Relaxed structures from a DFT study of the reaction N-Ta(NMe2)4* + NH3 → N-Ta(NH2)(NMe2)3* + HNMe2 (co-reactant's ligand exchange; following N-H* + Ta(NMe2)5 → N-Ta(NMe2)4* + HNMe2; the grafted Ta is bonded to one NH of the surface) on β-Si3N4(0001) with 6.0 NH2 and 6.0 NH per nm²

They can include metastable forms and reference structures, such as a clean host or a free molecule. Learned potentials proposed many of the starting structures, and made any amorphous part.

A slab (C6H64N73Si45Ta), relaxed in r2SCAN+rVV10 with the first 60 atoms held:
189
Lattice="13.1581 0 0 -6.5791 11.3953 0 0 0 27.5" pbc="T T F"
H 10.907 0.976 6
H 6.859 1.361 6
H 1.971 1.461 6
H 4.328 4.775 6
H 0.28 5.159 6
H 8.55 5.26 6
H -2.251 8.573 6
H 6.859 8.958 6
H 1.971 9.058 6
H 4.546 1.866 6.36
H -0.657 2.727 6.36
H 9.268 3.005 6.359
H -2.033 5.664 6.36
H 5.922 6.525 6.36
H 2.69 6.803 6.359
H 4.546 9.463 6.36
H -0.657 10.323 6.36
H -3.89 10.602 6.359
N 8.772 0 7.197
Si 10.487 0.212 7.197
Si 7.731 1.378 7.197
Si 1.52 2.207 7.197
N -0.203 2.392 7.197
N 4.609 2.426 7.197
N 8.752 2.779 7.197
N 2.193 3.798 7.197
Si 3.908 4.011 7.197
Si 1.152 5.177 7.197
Si 8.099 6.006 7.197
N -1.97 6.225 7.197
N 6.376 6.19 7.197
N 2.173 6.577 7.197
N -4.386 7.597 7.197
Si -2.672 7.809 7.197
Si 7.731 8.975 7.197
Si 1.52 9.804 7.197
N -0.203 9.989 7.197
N 4.609 10.023 7.197
N -4.406 10.375 7.197
N 4.386 0 8.649
N 10.985 1.02 8.649
N 1.97 1.372 8.649
N 6.782 1.406 8.649
Si 5.059 1.591 8.649
Si -1.152 2.42 8.649
Si 9.251 3.586 8.649
N -2.193 3.798 8.649
N 4.406 4.818 8.649
N 0.203 5.205 8.649
N 8.549 5.171 8.649
Si -1.52 5.39 8.649
Si 5.427 6.218 8.649
Si 2.672 7.384 8.649
N 4.386 7.597 8.649
N -2.173 8.617 8.649
N 1.97 8.969 8.649
N 6.782 9.003 8.649
Si 5.059 9.188 8.649
Si -1.152 10.017 8.649
Si -3.908 11.183 8.649
N 8.773 0.002 10.133
Si 10.495 0.202 10.111
Si 7.739 1.391 10.103
Si 1.503 2.207 10.102
N -0.223 2.389 10.099
N 4.619 2.412 10.096
N 8.763 2.793 10.099
N 2.191 3.797 10.13
Si 3.913 3.996 10.101
Si 1.159 5.189 10.101
Si 8.086 6.007 10.102
N -1.962 6.211 10.097
N 6.363 6.187 10.09
N 2.176 6.591 10.091
N -4.385 7.597 10.131
Si -2.664 7.798 10.104
Si 7.74 8.989 10.101
Si 1.505 9.807 10.102
N -0.22 9.99 10.094
N 4.619 10.012 10.09
N -4.397 10.39 10.095
Si 5.408 6.207 11.543
Si 2.667 7.408 11.545
Si 5.076 9.175 11.541
N 4.388 0.003 11.647
N 10.995 0.987 11.581
N 1.948 1.378 11.558
N 6.803 1.426 11.56
Si 5.081 1.589 11.559
Si -1.169 2.401 11.561
Si 9.248 3.603 11.56
N -2.191 3.797 11.649
N 4.412 4.797 11.553
N 0.218 5.221 11.56
N 8.529 5.176 11.562
Si -1.502 5.384 11.558
N 4.384 7.594 11.619
N -2.166 8.596 11.561
N 1.944 8.976 11.555
N 6.797 9.019 11.554
Si -1.164 10.006 11.557
Si -3.91 11.202 11.556
N -0.156 2.434 12.943
N 4.557 2.453 12.937
N 8.765 2.728 12.947
N -2.019 6.246 12.942
N 6.406 6.241 12.923
N 2.193 6.529 12.925
N -0.16 10.026 12.937
N 4.537 10.007 12.92
N -4.401 10.324 12.936
Si 7.732 1.365 13.027
Si 1.542 2.217 13.019
Si 3.901 4.027 13.02
Si 1.161 5.175 13.012
Si 8.095 6.019 13.012
Si -2.683 7.822 13.025
Si 7.725 8.965 13.018
Si 1.533 9.806 13.024
Si 10.483 0.19 13.055
N 8.776 0 13.202
N 2.195 3.805 13.18
N 8.77 7.597 13.184
H 4.147 1.822 13.625
H -0.512 3.091 13.635
H -2.382 5.613 13.649
H 2.944 6.495 13.613
H 6.063 6.917 13.605
H 4.138 9.362 13.599
H -3.65 10.285 13.625
H -0.494 10.709 13.618
H 9.465 2.796 13.683
H 12.072 1.193 14.231
N 6.718 1.299 14.418
N 2.095 1.387 14.428
N 4.341 4.93 14.427
N -2.24 8.719 14.431
N 6.724 8.907 14.424
N 2.076 8.962 14.424
N 11.118 0.894 14.494
H 6.046 2.043 14.541
N 0.194 5.178 14.453
N 8.551 5.181 14.462
H 1.77 0.438 14.557
H 8.135 4.263 14.572
H 5.319 5.145 14.557
H -0.406 5.986 14.566
H 1.754 8.017 14.569
H -1.265 8.948 14.56
H 6.069 9.666 14.552
H 7.229 1.121 15.27
H 1.956 1.925 15.274
H 3.919 4.6 15.284
H 0.747 5.029 15.288
H 8.368 5.739 15.288
H -2.668 8.406 15.291
H 7.22 8.709 15.283
H 2.064 9.502 15.278
H -1.369 4.093 15.359
H 10.155 4.239 15.405
N 10.933 3.647 15.683
H 4.351 9.937 15.716
Ta 10.885 1.716 16.287
C 4.351 9.962 16.802
H 0.192 0.103 16.984
H 8.312 0.195 17.109
N -0.475 2.105 17.124
N 9.069 2.169 17.085
H 7.669 3.756 17.078
H 1.473 1.299 17.232
H 7.079 1.473 17.219
H 1.007 3.609 17.228
H 3.522 9.329 17.16
H 5.277 9.485 17.166
N 4.228 11.316 17.282
H -0.671 4.169 17.448
H 9.362 4.238 17.357
C 0.44 1.034 17.494
C 8.094 1.18 17.522
C 8.619 3.47 17.556
C 0.022 3.358 17.657
H 0.429 0.852 18.578
H 8.073 1.096 18.618
H 8.43 3.445 18.639
H 0.168 3.293 18.746
C 4.151 11.312 18.73
H 10.66 0.934 19.123
H 3.276 10.748 19.087
H 5.038 10.836 19.172

A slab (C6H64N73Si45Ta), relaxed in r2SCAN+rVV10 with the first 60 atoms held:
189
Lattice="13.1581 0 0 -6.5791 11.3953 0 0 0 27.5" pbc="T T F"
H 10.907 0.976 6
H 6.859 1.361 6
H 1.971 1.461 6
H 4.328 4.775 6
H 0.28 5.159 6
H 8.55 5.26 6
H -2.251 8.573 6
H 6.859 8.958 6
H 1.971 9.058 6
H 4.546 1.866 6.36
H -0.657 2.727 6.36
H 9.268 3.005 6.359
H -2.033 5.664 6.36
H 5.922 6.525 6.36
H 2.69 6.803 6.359
H 4.546 9.463 6.36
H -0.657 10.323 6.36
H -3.89 10.602 6.359
N 8.772 0 7.197
Si 10.487 0.212 7.197
Si 7.731 1.378 7.197
Si 1.52 2.207 7.197
N -0.203 2.392 7.197
N 4.609 2.426 7.197
N 8.752 2.779 7.197
N 2.193 3.798 7.197
Si 3.908 4.011 7.197
Si 1.152 5.177 7.197
Si 8.099 6.006 7.197
N -1.97 6.225 7.197
N 6.376 6.19 7.197
N 2.173 6.577 7.197
N -4.386 7.597 7.197
Si -2.672 7.809 7.197
Si 7.731 8.975 7.197
Si 1.52 9.804 7.197
N -0.203 9.989 7.197
N 4.609 10.023 7.197
N -4.406 10.375 7.197
N 4.386 0 8.649
N 10.985 1.02 8.649
N 1.97 1.372 8.649
N 6.782 1.406 8.649
Si 5.059 1.591 8.649
Si -1.152 2.42 8.649
Si 9.251 3.586 8.649
N -2.193 3.798 8.649
N 4.406 4.818 8.649
N 0.203 5.205 8.649
N 8.549 5.171 8.649
Si -1.52 5.39 8.649
Si 5.427 6.218 8.649
Si 2.672 7.384 8.649
N 4.386 7.597 8.649
N -2.173 8.617 8.649
N 1.97 8.969 8.649
N 6.782 9.003 8.649
Si 5.059 9.188 8.649
Si -1.152 10.017 8.649
Si -3.908 11.183 8.649
N 8.776 0.005 10.129
Si 10.497 0.204 10.113
Si 7.739 1.391 10.103
Si 1.503 2.208 10.1
N -0.223 2.391 10.101
N 4.618 2.411 10.096
N 8.763 2.794 10.1
N 2.192 3.797 10.128
Si 3.914 3.997 10.101
Si 1.16 5.189 10.099
Si 8.085 6.005 10.103
N -1.963 6.21 10.095
N 6.361 6.189 10.093
N 2.181 6.589 10.093
N 8.77 7.596 10.129
Si -2.669 7.795 10.099
Si 7.737 8.987 10.102
Si 1.51 9.81 10.097
N -0.217 9.991 10.092
N 4.62 10.013 10.094
N -4.398 10.388 10.095
N 1.954 8.978 11.544
Si -1.167 10.002 11.545
N 10.998 0.995 11.583
N 1.948 1.374 11.554
N 6.798 1.416 11.558
Si 5.08 1.587 11.558
Si -1.164 2.406 11.567
Si 9.244 3.602 11.565
N 4.412 4.801 11.553
N 0.218 5.219 11.552
N 8.533 5.178 11.559
Si -1.502 5.386 11.557
Si 5.414 6.208 11.551
Si 2.668 7.407 11.55
N 4.386 7.596 11.638
N -2.177 8.601 11.552
N 6.795 9.018 11.556
Si 5.074 9.181 11.553
Si -3.913 11.197 11.556
N 4.386 -0.001 11.653
N -2.193 3.798 11.663
N 4.559 2.452 12.939
N 8.734 2.728 12.944
N 6.415 6.218 12.934
N -2.013 6.254 12.938
N 2.17 6.542 12.934
N -0.155 9.99 12.92
N 4.554 10.03 12.936
N -4.403 10.318 12.94
Si 7.725 1.353 13.03
Si 1.549 2.219 13.011
N -0.155 2.436 12.958
Si 3.904 4.032 13.018
Si 1.156 5.175 13.009
Si 8.106 6.008 13.022
Si -2.685 7.823 13.014
Si 7.717 8.958 13.022
Si 1.543 9.8 13.012
Si 10.48 0.207 13.057
N 2.198 3.808 13.169
N 8.77 7.598 13.184
N 2.194 11.391 13.175
H 4.081 1.827 13.591
H -0.446 3.185 13.591
H -2.431 5.622 13.619
H 2.909 6.524 13.635
H 6.066 6.879 13.626
H 4.166 9.39 13.626
H -3.639 10.262 13.612
H 9.41 2.78 13.702
H -0.569 10.553 13.653
H 11.942 1.439 14.271
N 2.155 1.385 14.398
N 4.333 4.925 14.433
N 0.157 5.086 14.407
N 8.654 5.191 14.437
N -2.234 8.716 14.433
N 6.717 8.889 14.429
N 2.089 9.018 14.43
H 1.879 0.419 14.501
N 11.048 0.982 14.501
N 6.799 1.379 14.485
H 5.937 1.905 14.494
H 8.327 4.259 14.647
H 5.313 5.106 14.594
H -0.522 5.813 14.567
H -1.244 8.811 14.61
H 6.069 9.649 14.584
H 1.783 8.095 14.69
H 6.752 0.55 15.058
H 2.252 9.64 15.212
H 2.048 1.89 15.268
H 3.877 4.601 15.276
H 0.61 4.791 15.259
H 8.689 5.76 15.271
H -2.715 8.409 15.268
H 7.21 8.651 15.278
H 10.641 4.097 15.564
H 0.253 0.47 15.892
H 8.125 1.998 15.961
Ta 10.624 1.127 16.434
N 8.964 2.231 16.495
C -2.099 4.155 16.566
H -1.28 4.883 16.556
H 4.369 9.444 16.804
C 0.263 0.18 16.943
H 2.723 8.803 16.914
N -1.62 2.865 17.036
H 0.863 10.21 17.04
H -5.879 10.567 17.008
N 2.86 10.916 17.013
H 8.784 3.014 17.107
H 10.282 4.572 17.231
C 3.4 9.585 17.281
N 12.083 0.194 17.488
H 7.647 0.536 17.455
H 0.947 0.861 17.477
C 1.508 10.943 17.552
H 0.134 3.692 17.872
C -0.745 3.096 18.168
H 3.509 9.404 18.359
H -0.396 2.164 18.598
H 1.498 10.667 18.619
H 5.82 10.078 18.923
C 5.493 11.126 18.854
H -1.253 3.665 18.962
H 4.491 11.202 19.28
H 12.754 0.315 19.49

A slab (C6H64N73Si45Ta), relaxed in r2SCAN+rVV10 with the first 60 atoms held:
189
Lattice="13.1581 0 0 -6.5791 11.3953 0 0 0 27.5" pbc="T T F"
H 10.907 0.976 6
H 6.859 1.361 6
H 1.971 1.461 6
H 4.328 4.775 6
H 0.28 5.159 6
H 8.55 5.26 6
H -2.251 8.573 6
H 6.859 8.958 6
H 1.971 9.058 6
H 4.546 1.866 6.36
H -0.657 2.727 6.36
H 9.268 3.005 6.359
H -2.033 5.664 6.36
H 5.922 6.525 6.36
H 2.69 6.803 6.359
H 4.546 9.463 6.36
H -0.657 10.323 6.36
H -3.89 10.602 6.359
N 8.772 0 7.197
Si 10.487 0.212 7.197
Si 7.731 1.378 7.197
Si 1.52 2.207 7.197
N -0.203 2.392 7.197
N 4.609 2.426 7.197
N 8.752 2.779 7.197
N 2.193 3.798 7.197
Si 3.908 4.011 7.197
Si 1.152 5.177 7.197
Si 8.099 6.006 7.197
N -1.97 6.225 7.197
N 6.376 6.19 7.197
N 2.173 6.577 7.197
N -4.386 7.597 7.197
Si -2.672 7.809 7.197
Si 7.731 8.975 7.197
Si 1.52 9.804 7.197
N -0.203 9.989 7.197
N 4.609 10.023 7.197
N -4.406 10.375 7.197
N 4.386 0 8.649
N 10.985 1.02 8.649
N 1.97 1.372 8.649
N 6.782 1.406 8.649
Si 5.059 1.591 8.649
Si -1.152 2.42 8.649
Si 9.251 3.586 8.649
N -2.193 3.798 8.649
N 4.406 4.818 8.649
N 0.203 5.205 8.649
N 8.549 5.171 8.649
Si -1.52 5.39 8.649
Si 5.427 6.218 8.649
Si 2.672 7.384 8.649
N 4.386 7.597 8.649
N -2.173 8.617 8.649
N 1.97 8.969 8.649
N 6.782 9.003 8.649
Si 5.059 9.188 8.649
Si -1.152 10.017 8.649
Si -3.908 11.183 8.649
N 8.776 0.001 10.131
Si 10.496 0.203 10.115
Si 7.741 1.388 10.102
Si 1.502 2.209 10.1
N -0.224 2.39 10.101
N 4.62 2.414 10.095
N 8.764 2.791 10.098
N 2.192 3.798 10.13
Si 3.914 3.997 10.101
Si 1.161 5.19 10.1
Si 8.085 6.004 10.101
N -1.962 6.209 10.096
N 6.361 6.187 10.094
N 2.181 6.59 10.094
N -4.385 7.594 10.129
Si -2.665 7.796 10.101
Si 7.74 8.985 10.098
Si 1.507 9.805 10.105
N -0.218 9.991 10.089
N 4.621 10.012 10.097
N -4.4 10.389 10.092
Si 5.078 9.173 11.548
Si -1.168 10.011 11.544
Si -3.908 11.205 11.547
N 4.385 0.007 11.635
N 10.995 0.991 11.589
N 1.943 1.376 11.553
N 6.803 1.42 11.557
Si 5.085 1.589 11.556
Si -1.166 2.403 11.567
Si 9.246 3.599 11.561
N 4.414 4.797 11.556
N 0.218 5.217 11.556
N 8.529 5.173 11.558
Si -1.502 5.386 11.558
Si 5.413 6.204 11.55
Si 2.664 7.408 11.554
N 4.386 7.591 11.637
N -2.172 8.602 11.551
N 1.943 8.973 11.559
N 6.8 9.008 11.554
N -2.193 3.797 11.661
N 4.571 2.453 12.938
N 8.753 2.713 12.942
N 6.42 6.231 12.933
N -2.012 6.254 12.938
N 2.191 6.517 12.933
N -0.17 10.022 12.915
N 4.565 10.024 12.927
N -4.394 10.327 12.927
Si 7.726 1.342 13.027
Si 1.542 2.207 13.017
N -0.161 2.435 12.96
Si 3.902 4.02 13.017
Si 1.156 5.164 13.012
Si 8.113 6.016 13.014
Si -2.672 7.83 13.02
Si 7.74 8.965 13.006
Si 1.514 9.795 13.041
Si 10.482 0.193 13.061
N 2.197 3.796 13.18
N -4.38 7.6 13.182
N 2.199 11.38 13.187
H 4.173 1.817 13.628
H -0.447 3.187 13.591
H -2.425 5.625 13.625
H 2.952 6.462 13.609
H 6.061 6.88 13.629
H -3.642 10.295 13.614
H -0.528 10.651 13.63
H 9.468 2.728 13.663
H 4.35 9.405 13.7
H 11.935 1.417 14.308
N 6.732 1.272 14.427
N 2.113 1.374 14.416
N 4.342 4.925 14.428
N 0.155 5.093 14.419
N 8.654 5.186 14.426
N -2.231 8.726 14.429
N 6.765 8.974 14.447
N 11.058 0.923 14.532
H 1.755 7.986 14.523
N 1.846 8.99 14.507
H 1.768 0.438 14.574
H 6.087 2.021 14.626
H 8.311 4.25 14.586
H 5.327 5.103 14.568
H -0.501 5.848 14.562
H -1.249 8.908 14.589
H 6.272 9.852 14.57
H 2.635 9.314 15.053
H 10.79 3.389 15.241
H 7.183 0.915 15.256
H 2.052 1.925 15.261
H 3.909 4.592 15.279
H 0.654 4.874 15.271
H 8.629 5.737 15.273
H -2.689 8.423 15.278
H 7.336 8.802 15.267
H 4.981 9.144 15.894
C 10.801 3.575 16.313
N 4.26 9.762 16.257
Ta 10.995 0.406 16.463
H -1.567 4.312 16.519
H 9.848 4.049 16.593
H 3.567 9.183 16.71
H 0.345 2.07 16.913
H 8.461 1.981 16.97
H 1.616 0.841 17.125
N 11.013 2.356 17.056
N 12.804 0.118 17.294
H 7.297 0.688 17.323
C 0.629 1.178 17.469
N 9.326 0.16 17.588
C 8.254 1.137 17.629
H -5.477 10.008 17.561
H 6.003 9.506 17.884
H 1.626 9.78 17.935
C 6.711 10.324 17.975
C 2.391 10.415 18.41
H 0.735 1.447 18.53
C 11.086 2.661 18.472
H 8.106 1.523 18.649
H 3.261 9.8 18.638
H -1.238 3.345 18.687
H 10.168 3.157 18.819
H 6.877 10.526 19.043
H 11.224 1.754 19.063
H 1.974 10.757 19.368

A slab (C6H64N73Si45Ta), relaxed in r2SCAN+rVV10 with the first 60 atoms held:
189
Lattice="13.1581 0 0 -6.5791 11.3953 0 0 0 27.5" pbc="T T F"
H 10.907 0.976 6
H 6.859 1.361 6
H 1.971 1.461 6
H 4.328 4.775 6
H 0.28 5.159 6
H 8.55 5.26 6
H -2.251 8.573 6
H 6.859 8.958 6
H 1.971 9.058 6
H 4.546 1.866 6.36
H -0.657 2.727 6.36
H 9.268 3.005 6.359
H -2.033 5.664 6.36
H 5.922 6.525 6.36
H 2.69 6.803 6.359
H 4.546 9.463 6.36
H -0.657 10.323 6.36
H -3.89 10.602 6.359
N 8.772 0 7.197
Si 10.487 0.212 7.197
Si 7.731 1.378 7.197
Si 1.52 2.207 7.197
N -0.203 2.392 7.197
N 4.609 2.426 7.197
N 8.752 2.779 7.197
N 2.193 3.798 7.197
Si 3.908 4.011 7.197
Si 1.152 5.177 7.197
Si 8.099 6.006 7.197
N -1.97 6.225 7.197
N 6.376 6.19 7.197
N 2.173 6.577 7.197
N -4.386 7.597 7.197
Si -2.672 7.809 7.197
Si 7.731 8.975 7.197
Si 1.52 9.804 7.197
N -0.203 9.989 7.197
N 4.609 10.023 7.197
N -4.406 10.375 7.197
N 4.386 0 8.649
N 10.985 1.02 8.649
N 1.97 1.372 8.649
N 6.782 1.406 8.649
Si 5.059 1.591 8.649
Si -1.152 2.42 8.649
Si 9.251 3.586 8.649
N -2.193 3.798 8.649
N 4.406 4.818 8.649
N 0.203 5.205 8.649
N 8.549 5.171 8.649
Si -1.52 5.39 8.649
Si 5.427 6.218 8.649
Si 2.672 7.384 8.649
N 4.386 7.597 8.649
N -2.173 8.617 8.649
N 1.97 8.969 8.649
N 6.782 9.003 8.649
Si 5.059 9.188 8.649
Si -1.152 10.017 8.649
Si -3.908 11.183 8.649
N 8.776 0.002 10.132
Si 10.497 0.202 10.116
Si 7.74 1.39 10.102
Si 1.502 2.208 10.1
N -0.225 2.387 10.103
N 4.618 2.415 10.092
N 8.766 2.791 10.097
N 2.191 3.797 10.128
Si 3.912 3.998 10.1
Si 1.159 5.188 10.101
Si 8.085 6.005 10.101
N -1.962 6.209 10.097
N 6.361 6.189 10.093
N 2.177 6.59 10.094
N -4.385 7.596 10.13
Si -2.664 7.797 10.102
Si 7.739 8.987 10.099
Si 1.506 9.807 10.102
N -0.219 9.994 10.092
N 4.62 10.011 10.094
N -4.398 10.389 10.092
Si 5.41 6.207 11.548
Si 5.075 9.173 11.548
Si -3.908 11.203 11.549
N 4.387 0.008 11.638
N 11 0.984 11.596
N 1.946 1.376 11.552
N 6.8 1.423 11.555
Si 5.081 1.593 11.553
Si -1.161 2.396 11.574
Si 9.251 3.6 11.559
N 4.409 4.801 11.553
N 0.218 5.213 11.557
N 8.531 5.172 11.556
Si -1.501 5.383 11.558
Si 2.659 7.406 11.554
N 4.38 7.592 11.633
N -2.164 8.6 11.554
N 1.941 8.974 11.554
N 6.797 9.016 11.553
Si -1.165 10.012 11.551
N -2.187 3.793 11.662
N 4.563 2.458 12.931
N 8.764 2.714 12.938
N -2.014 6.25 12.939
N 6.415 6.233 12.928
N 2.168 6.529 12.935
N -0.167 10.032 12.932
N 4.547 10.007 12.934
N -4.392 10.323 12.927
Si 7.723 1.354 13.023
Si 1.55 2.208 13.017
N -0.158 2.41 12.971
Si 3.899 4.029 13.016
Si 1.149 5.165 13.018
Si 8.107 6.016 13.009
Si -2.676 7.826 13.018
Si 7.737 8.963 13.007
Si 1.523 9.804 13.023
Si 10.478 0.183 13.063
N 2.193 3.8 13.18
N -4.381 7.597 13.176
N 2.194 11.389 13.183
H 4.146 1.822 13.61
H -0.458 3.143 13.617
H -2.433 5.62 13.622
H 2.909 6.514 13.634
H 6.069 6.898 13.617
H 4.152 9.361 13.615
H -3.636 10.278 13.609
H -0.501 10.699 13.626
H 9.482 2.72 13.656
N 6.727 1.312 14.429
H 11.973 1.289 14.373
N 2.161 1.378 14.4
N 4.338 4.931 14.426
N 0.144 5.084 14.422
N 8.637 5.185 14.423
N -2.24 8.724 14.428
N 6.744 8.937 14.42
N 2.049 8.983 14.429
H 6.05 2.06 14.501
H 6.131 9.738 14.51
H 1.852 0.433 14.571
N 11.045 0.883 14.557
H 8.29 4.248 14.572
H 5.319 5.126 14.565
H -0.519 5.831 14.569
H 1.717 8.054 14.629
H -1.263 8.943 14.564
H 2.181 1.924 15.248
H 7.308 1.274 15.262
H 10.517 3.525 15.293
H 3.901 4.612 15.279
H 0.62 4.831 15.277
H 8.587 5.733 15.27
H -2.672 8.404 15.283
H 7.255 8.783 15.28
H 2.171 9.561 15.253
H 4.836 9.325 15.876
H 0.354 1.359 16.286
C 10.607 3.741 16.355
H 3.534 8.274 16.391
Ta 10.689 0.728 16.517
H -1.904 4.623 16.459
H 9.61 4.03 16.73
C 4.16 9.12 16.7
N 8.8 1.31 16.947
N 3.346 10.282 17.031
H 1.229 0.044 17.087
H 8.025 0.676 17.079
N 11.156 2.616 17.076
C 0.437 0.796 17.215
H 8.565 2.214 17.335
N 12.334 0.166 17.544
H 4.762 8.787 17.558
H 1.595 9.227 17.586
H 0.768 1.494 18.001
C 2.362 9.888 18.02
C 11.421 2.992 18.449
H -1.042 3.842 18.494
H 1.867 10.75 18.463
H 6.613 10.035 18.728
H 2.829 9.32 18.839
C 5.86 10.835 18.788
H 11.851 2.16 19.005
H 10.5 3.305 18.968
H 4.903 10.392 19.061
H 12.751 0.103 19.611

A slab (C6H64N73Si45Ta), relaxed in r2SCAN+rVV10 with the first 60 atoms held:
189
Lattice="13.1581 0 0 -6.5791 11.3953 0 0 0 27.5" pbc="T T F"
H 10.907 0.976 6
H 6.859 1.361 6
H 1.971 1.461 6
H 4.328 4.775 6
H 0.28 5.159 6
H 8.55 5.26 6
H -2.251 8.573 6
H 6.859 8.958 6
H 1.971 9.058 6
H 4.546 1.866 6.36
H -0.657 2.727 6.36
H 9.268 3.005 6.359
H -2.033 5.664 6.36
H 5.922 6.525 6.36
H 2.69 6.803 6.359
H 4.546 9.463 6.36
H -0.657 10.323 6.36
H -3.89 10.602 6.359
N 8.772 0 7.197
Si 10.487 0.212 7.197
Si 7.731 1.378 7.197
Si 1.52 2.207 7.197
N -0.203 2.392 7.197
N 4.609 2.426 7.197
N 8.752 2.779 7.197
N 2.193 3.798 7.197
Si 3.908 4.011 7.197
Si 1.152 5.177 7.197
Si 8.099 6.006 7.197
N -1.97 6.225 7.197
N 6.376 6.19 7.197
N 2.173 6.577 7.197
N -4.386 7.597 7.197
Si -2.672 7.809 7.197
Si 7.731 8.975 7.197
Si 1.52 9.804 7.197
N -0.203 9.989 7.197
N 4.609 10.023 7.197
N -4.406 10.375 7.197
N 4.386 0 8.649
N 10.985 1.02 8.649
N 1.97 1.372 8.649
N 6.782 1.406 8.649
Si 5.059 1.591 8.649
Si -1.152 2.42 8.649
Si 9.251 3.586 8.649
N -2.193 3.798 8.649
N 4.406 4.818 8.649
N 0.203 5.205 8.649
N 8.549 5.171 8.649
Si -1.52 5.39 8.649
Si 5.427 6.218 8.649
Si 2.672 7.384 8.649
N 4.386 7.597 8.649
N -2.173 8.617 8.649
N 1.97 8.969 8.649
N 6.782 9.003 8.649
Si 5.059 9.188 8.649
Si -1.152 10.017 8.649
Si -3.908 11.183 8.649
N 8.773 0.002 10.134
Si 10.495 0.202 10.111
Si 7.739 1.391 10.103
Si 1.503 2.207 10.102
N -0.223 2.389 10.099
N 4.619 2.412 10.096
N 8.763 2.793 10.099
N 2.191 3.798 10.13
Si 3.914 3.996 10.101
Si 1.159 5.189 10.101
Si 8.086 6.007 10.102
N -1.962 6.21 10.097
N 6.362 6.187 10.091
N 2.177 6.591 10.091
N -4.385 7.597 10.132
Si -2.664 7.798 10.104
Si 7.74 8.989 10.101
Si 1.505 9.807 10.102
N -0.22 9.99 10.094
N 4.619 10.012 10.09
N -4.397 10.39 10.095
Si 5.408 6.206 11.543
Si 2.667 7.408 11.545
Si 5.076 9.175 11.541
N 4.388 0.003 11.646
N 10.995 0.987 11.581
N 1.948 1.378 11.556
N 6.804 1.426 11.561
Si 5.082 1.588 11.559
Si -1.169 2.401 11.561
Si 9.248 3.603 11.56
N -2.191 3.798 11.648
N 4.412 4.797 11.554
N 0.218 5.221 11.56
N 8.528 5.176 11.562
Si -1.502 5.384 11.557
N 4.383 7.594 11.619
N -2.166 8.596 11.561
N 1.945 8.976 11.555
N 6.797 9.02 11.554
Si -1.164 10.006 11.557
Si -3.909 11.202 11.555
N -0.156 2.434 12.943
N 4.557 2.452 12.936
N 8.766 2.728 12.947
N -2.02 6.246 12.942
N 6.405 6.24 12.924
N 2.193 6.529 12.925
N -0.159 10.027 12.937
N 4.535 10.006 12.919
N -4.399 10.323 12.935
Si 7.732 1.366 13.028
Si 1.543 2.216 13.018
Si 3.9 4.026 13.02
Si 1.161 5.175 13.012
Si 8.094 6.02 13.012
Si -2.683 7.821 13.025
Si 7.725 8.966 13.018
Si 1.533 9.807 13.024
Si 10.483 0.19 13.054
N 8.776 0 13.203
N 2.194 3.805 13.178
N 8.77 7.597 13.184
H 4.147 1.821 13.625
H -0.512 3.092 13.635
H -2.383 5.612 13.649
H 2.941 6.498 13.616
H 6.062 6.914 13.608
H 4.132 9.362 13.597
H -3.647 10.284 13.623
H -0.494 10.709 13.618
H 9.467 2.794 13.683
H 12.076 1.194 14.223
N 6.719 1.302 14.42
N 2.096 1.386 14.426
N 4.338 4.922 14.433
N -2.24 8.718 14.431
N 6.726 8.914 14.425
N 2.077 8.962 14.425
N 11.123 0.894 14.491
H 6.047 2.046 14.541
N 0.194 5.178 14.453
N 8.548 5.18 14.462
H 6.062 9.668 14.538
H 1.773 0.437 14.552
H 8.135 4.261 14.567
H 5.316 5.135 14.566
H -0.406 5.986 14.566
H 1.752 8.018 14.57
H -1.265 8.948 14.559
H 7.23 1.124 15.272
H 1.948 1.923 15.271
H 3.917 4.576 15.285
H 0.748 5.031 15.288
H 8.357 5.736 15.288
H -2.667 8.404 15.291
H 7.225 8.743 15.287
H 2.059 9.502 15.278
H -1.376 4.099 15.355
H 10.147 4.238 15.399
N 10.928 3.649 15.678
H 4.359 9.937 15.726
Ta 10.898 1.718 16.281
C 4.364 9.966 16.812
H 0.254 0.143 16.912
H 7.647 3.712 17.042
H 8.355 0.164 17.129
N -0.454 2.128 17.095
N 9.076 2.151 17.079
H 1.506 1.357 17.217
H 7.098 1.42 17.223
H 1.007 3.648 17.232
H 3.525 9.349 17.176
H 5.283 9.473 17.172
H 9.329 4.228 17.328
N 4.269 11.324 17.289
H -0.679 4.184 17.447
C 0.473 1.064 17.452
C 8.119 1.15 17.529
C 8.599 3.45 17.53
C 0.022 3.379 17.65
H 0.444 0.85 18.53
H 8.099 1.081 18.627
H 8.402 3.433 18.613
H 0.16 3.301 18.739
C 4.204 11.326 18.737
H 10.742 0.951 19.127
H 3.319 10.786 19.104
H 5.082 10.829 19.174
